Relaxed structures: P-421m BaSe3(001) on P21 HfZrO4(001) [ferroelectric hafnia (100)]

1 cell of BaSe3(001) on 2 of HfZrO4(001), with [100] along [110]; the film is strained by −2.1% and −2.5% in the plane and +1.9% along its normal. The learned potential PET-MAD placed the film on the substrate, for up to three pairs of terminations. DFT then relaxed up to 6 Å on each side of the interface, with the rest of the substrate held and the rest of the film rigid, and the same atoms of each slab alone.

The interface (12 Ba, 16 Hf, 64 O, 36 Se and 16 Zr atoms), relaxed in r2SCAN+rVV10:
144
Lattice="5.0394 5.0603 0 -5.0394 5.0603 0 0 0 60.48" pbc="T T F"
O -0.033 1.251 6.515
O -0.033 6.311 6.515
O -2.488 3.938 6.69
O 2.551 3.938 6.69
Zr -1.22 2.526 7.473
Zr -1.22 7.587 7.473
Zr -3.819 5.111 7.623
Zr 1.22 5.111 7.623
O -2.753 6.674 8.326
O 2.286 6.674 8.326
O -0.081 3.786 8.596
O -0.081 8.847 8.596
O -0.124 1.265 9.119
O -0.124 6.325 9.119
O -2.727 4.186 9.444
O 2.312 4.186 9.444
Hf 1.201 2.529 10.05
Hf 1.201 7.589 10.05
Hf -1.18 5.081 10.368
Hf 3.86 5.081 10.368
O -2.212 6.807 10.944
O 2.828 6.807 10.944
O 0.189 3.791 11.353
O 0.189 8.852 11.353
O 0.182 1.266 11.67
O 0.182 6.327 11.67
O -2.145 4.362 12.157
O 2.894 4.362 12.157
Zr -1.181 2.51 12.687
Zr -1.181 7.57 12.687
Zr -3.864 5.04 13.017
Zr 1.175 5.04 13.017
O -2.9 6.892 13.548
O 2.14 6.892 13.548
O -0.198 3.784 14.091
O -0.198 8.844 14.091
O -0.207 1.252 14.26
O -0.206 6.313 14.26
O -2.866 4.335 14.786
O 2.173 4.335 14.786
Hf 1.164 2.516 15.308
Hf 1.164 7.576 15.308
Hf -1.168 5.046 15.643
Hf 3.871 5.046 15.643
O -2.177 6.865 16.165
O 2.862 6.865 16.165
O 0.202 3.782 16.691
O 0.202 8.843 16.691
O 0.193 1.254 16.861
O 0.193 6.314 16.861
O -2.144 4.362 17.404
O 2.895 4.362 17.404
Zr -1.18 2.51 17.934
Zr -1.18 7.57 17.934
Zr -3.863 5.04 18.264
Zr 1.176 5.04 18.264
O -2.899 6.892 18.795
O 2.141 6.892 18.795
O -0.196 3.784 19.338
O -0.196 8.844 19.338
O -0.205 1.252 19.507
O -0.205 6.313 19.507
O -2.865 4.335 20.033
O 2.174 4.335 20.033
Hf 1.165 2.516 20.555
Hf 1.165 7.576 20.555
Hf -1.167 5.046 20.89
Hf 3.872 5.046 20.89
O -2.176 6.865 21.412
O 2.863 6.865 21.412
O 0.203 3.787 21.916
O 0.197 8.851 21.889
O 0.173 1.258 22.175
O 0.172 6.317 22.189
O -2.156 4.299 22.628
O 2.867 4.323 22.619
Zr -1.185 2.519 23.211
Zr -1.21 7.599 23.225
Zr -3.822 5.046 23.48
Zr 1.183 5.024 23.522
O 2.256 6.743 24.125
O -2.83 6.754 24.1
O -0.084 8.853 24.446
O -0.132 3.758 24.527
O -0.142 6.304 24.926
O -0.135 1.242 24.983
O 2.348 4.049 25.165
O -2.733 4.136 25.233
Hf 1.209 2.56 25.945
Hf 1.211 7.616 25.871
Hf -1.214 5.038 26.126
Hf 3.836 4.975 26.07
O 2.294 6.188 26.836
O -2.335 6.583 26.786
O -0.198 8.57 26.966
O 0.294 4.081 27.094
Se 0.031 1.098 28.316
Se -2.643 3.843 28.38
Ba 1.441 5.475 29.176
Se -1.128 2.627 29.723
Ba -2.814 6.048 30.614
Se -0.085 8.505 30.88
Se 2.829 3.842 31.896
Se -3.325 3.424 32.419
Se -0.171 5.444 32.503
Se -0.194 1.546 32.711
Se -0.213 3.548 33.961
Ba -2.73 6.025 34.613
Ba 2.307 6.027 34.611
Se -0.213 8.558 35.351
Se -3.292 3.484 36.695
Se 2.869 3.51 36.696
Se -0.224 1.526 36.837
Se -0.199 5.463 36.837
Se -0.207 3.494 38.167
Ba -2.73 6.025 38.923
Ba 2.307 6.027 38.922
Se -0.213 8.558 39.661
Se -3.292 3.484 41.005
Se 2.869 3.51 41.006
Se -0.224 1.526 41.147
Se -0.199 5.463 41.147
Se -0.207 3.494 42.477
Ba -2.73 6.025 43.234
Ba 2.307 6.027 43.232
Se -0.213 8.558 43.972
Se -3.292 3.484 45.315
Se 2.869 3.51 45.316
Se -0.224 1.526 45.457
Se -0.199 5.463 45.457
Se -0.207 3.494 46.787
Ba -2.73 6.025 47.544
Ba 2.307 6.027 47.542
Se -0.213 8.558 48.282
Se -3.268 3.499 49.605
Se 2.843 3.497 49.604
Se -0.212 1.482 49.769
Se -0.213 5.506 49.763
Se -0.208 3.497 51.012
Ba -2.733 6.033 51.89
Ba 2.304 6.029 51.886
Se -0.208 8.559 52.492
Se -3.315 3.499 53.87
Se 2.901 3.507 53.869

The strained slab of P-421m BaSe3(001) alone (12 Ba and 36 Se atoms), relaxed in r2SCAN+rVV10:
48
Lattice="5.0394 5.0603 0 -5.0394 5.0603 0 0 0 40.32" pbc="T T F"
Se -0.278 1.514 7.375
Se -0.278 5.372 7.375
Se -0.279 3.443 8.758
Ba -2.797 5.981 9.33
Ba 2.241 5.979 9.33
Se -0.276 8.509 10.165
Se -3.327 3.449 11.44
Se 2.775 3.448 11.44
Se -0.276 1.478 11.644
Se -0.277 5.417 11.642
Se -0.278 3.448 12.974
Ba -2.795 5.977 13.703
Ba 2.242 5.978 13.701
Se -0.278 8.51 14.441
Se -3.357 3.435 15.784
Se 2.804 3.462 15.785
Se -0.289 1.478 15.926
Se -0.264 5.414 15.926
Se -0.272 3.446 17.256
Ba -2.795 5.977 18.013
Ba 2.242 5.978 18.011
Se -0.278 8.51 18.751
Se -3.357 3.435 20.094
Se 2.804 3.462 20.095
Se -0.289 1.478 20.236
Se -0.264 5.414 20.236
Se -0.272 3.446 21.566
Ba -2.795 5.977 22.323
Ba 2.242 5.978 22.321
Se -0.278 8.51 23.061
Se -3.357 3.435 24.404
Se 2.804 3.462 24.405
Se -0.289 1.478 24.546
Se -0.264 5.414 24.546
Se -0.272 3.446 25.876
Ba -2.795 5.977 26.633
Ba 2.242 5.978 26.631
Se -0.278 8.51 27.371
Se 2.778 3.449 28.693
Se -3.333 3.451 28.694
Se -0.277 1.434 28.858
Se -0.278 5.458 28.852
Se -0.272 3.449 30.101
Ba -2.797 5.984 30.979
Ba 2.239 5.981 30.975
Se -0.273 8.511 31.581
Se -3.38 3.45 32.959
Se 2.836 3.459 32.958

The interface (12 Ba, 16 Hf, 64 O, 36 Se and 16 Zr atoms), relaxed in r2SCAN+rVV10:
144
Lattice="5.0394 5.0603 0 -5.0394 5.0603 0 0 0 61.44" pbc="T T F"
O 0.007 1.216 6.858
O 0.007 6.276 6.858
O -2.554 3.902 7.048
O 2.485 3.902 7.048
Hf 1.207 2.496 7.787
Hf 1.207 7.556 7.787
Hf -1.23 5.092 7.969
Hf 3.81 5.092 7.969
O -2.33 6.633 8.654
O 2.71 6.633 8.654
O 0.101 3.769 8.895
O 0.101 8.83 8.895
O 0.096 1.246 9.441
O 0.096 6.306 9.441
O -2.263 4.206 9.782
O 2.776 4.206 9.782
Zr -1.208 2.51 10.398
Zr -1.208 7.57 10.398
Zr -3.85 5.065 10.689
Zr 1.189 5.065 10.689
O -2.867 6.83 11.279
O 2.172 6.829 11.279
O -0.178 3.786 11.712
O -0.178 8.846 11.712
O -0.197 1.26 12.017
O -0.196 6.321 12.017
O -2.868 4.335 12.495
O 2.172 4.335 12.495
Hf 1.163 2.516 13.017
Hf 1.163 7.576 13.017
Hf -1.169 5.046 13.352
Hf 3.87 5.046 13.352
O -2.179 6.865 13.874
O 2.861 6.865 13.874
O 0.201 3.782 14.4
O 0.201 8.843 14.4
O 0.192 1.254 14.57
O 0.192 6.314 14.57
O -2.145 4.362 15.113
O 2.894 4.362 15.113
Zr -1.181 2.51 15.643
Zr -1.181 7.57 15.643
Zr -3.864 5.04 15.973
Zr 1.175 5.04 15.973
O -2.9 6.892 16.504
O 2.14 6.892 16.504
O -0.198 3.784 17.047
O -0.198 8.844 17.047
O -0.207 1.252 17.216
O -0.206 6.313 17.216
O -2.866 4.335 17.742
O 2.173 4.335 17.742
Hf 1.164 2.516 18.264
Hf 1.164 7.576 18.264
Hf -1.168 5.046 18.599
Hf 3.871 5.046 18.599
O -2.177 6.865 19.121
O 2.862 6.865 19.121
O 0.202 3.782 19.647
O 0.202 8.843 19.647
O 0.193 1.254 19.816
O 0.193 6.314 19.816
O -2.144 4.362 20.359
O 2.895 4.362 20.359
Zr -1.18 2.51 20.89
Zr -1.18 7.57 20.89
Zr -3.863 5.04 21.22
Zr 1.176 5.04 21.22
O -2.899 6.892 21.75
O 2.141 6.892 21.75
O -0.188 8.862 22.208
O -0.185 3.792 22.259
O -0.19 1.259 22.54
O -0.213 6.327 22.541
O -2.825 4.296 22.945
O 2.202 4.263 22.984
Hf 1.161 2.529 23.544
Hf 1.179 7.609 23.521
Hf 3.82 5.073 23.836
Hf -1.193 5.054 23.876
O 2.786 6.771 24.415
O -2.425 6.627 24.604
O 0.088 8.861 24.694
O 0.164 3.809 24.828
O 0.137 6.362 25.225
O 0.094 1.289 25.308
O -2.295 4.135 25.51
O 2.798 4.2 25.652
Zr -1.312 2.522 26.265
Zr -0.88 7.904 26.312
Zr -3.467 5.446 26.398
Zr 1.137 5.008 26.451
O 2.229 6.628 27.118
O -1.906 6.461 27.344
O 0.426 9.022 27.286
O -0.349 3.946 27.409
Se 0.36 1.143 28.799
Se 2.166 4.61 29.004
Ba -1.279 5.097 29.62
Se 1.225 2.829 30.252
Ba 4.372 4.597 31.306
Se 2.208 7.31 31.521
Se 0.034 6.702 32.332
Se -1.13 2.149 33.148
Se -2.979 5.22 33.117
Se 1.961 4.033 33.383
Se 1.975 2.021 34.617
Ba -0.553 4.64 35.288
Ba 4.484 4.641 35.286
Se 1.964 7.173 36.026
Se -1.115 2.098 37.369
Se 0.006 7.185 37.37
Se 1.978 4.077 37.511
Se -3.087 5.201 37.511
Se 1.97 2.109 38.841
Ba -0.553 4.64 39.598
Ba 4.484 4.641 39.596
Se 1.964 7.173 40.336
Se -1.115 2.098 41.679
Se 0.006 7.185 41.68
Se 1.978 4.077 41.821
Se -3.087 5.201 41.821
Se 1.97 2.109 43.151
Ba -0.553 4.64 43.908
Ba 4.484 4.641 43.906
Se 1.964 7.173 44.646
Se -1.115 2.098 45.989
Se 0.006 7.185 45.99
Se 1.978 4.077 46.131
Se -3.087 5.201 46.131
Se 1.97 2.109 47.461
Ba -0.553 4.64 48.218
Ba 4.484 4.641 48.216
Se 1.964 7.173 48.956
Se -1.092 2.114 50.279
Se -0.02 7.172 50.278
Se 1.964 4.12 50.437
Se -3.074 5.157 50.443
Se 1.969 2.112 51.686
Ba -0.556 4.647 52.564
Ba 4.481 4.644 52.56
Se 1.969 7.174 53.166
Se -1.139 2.113 54.544
Se 0.038 7.182 54.543
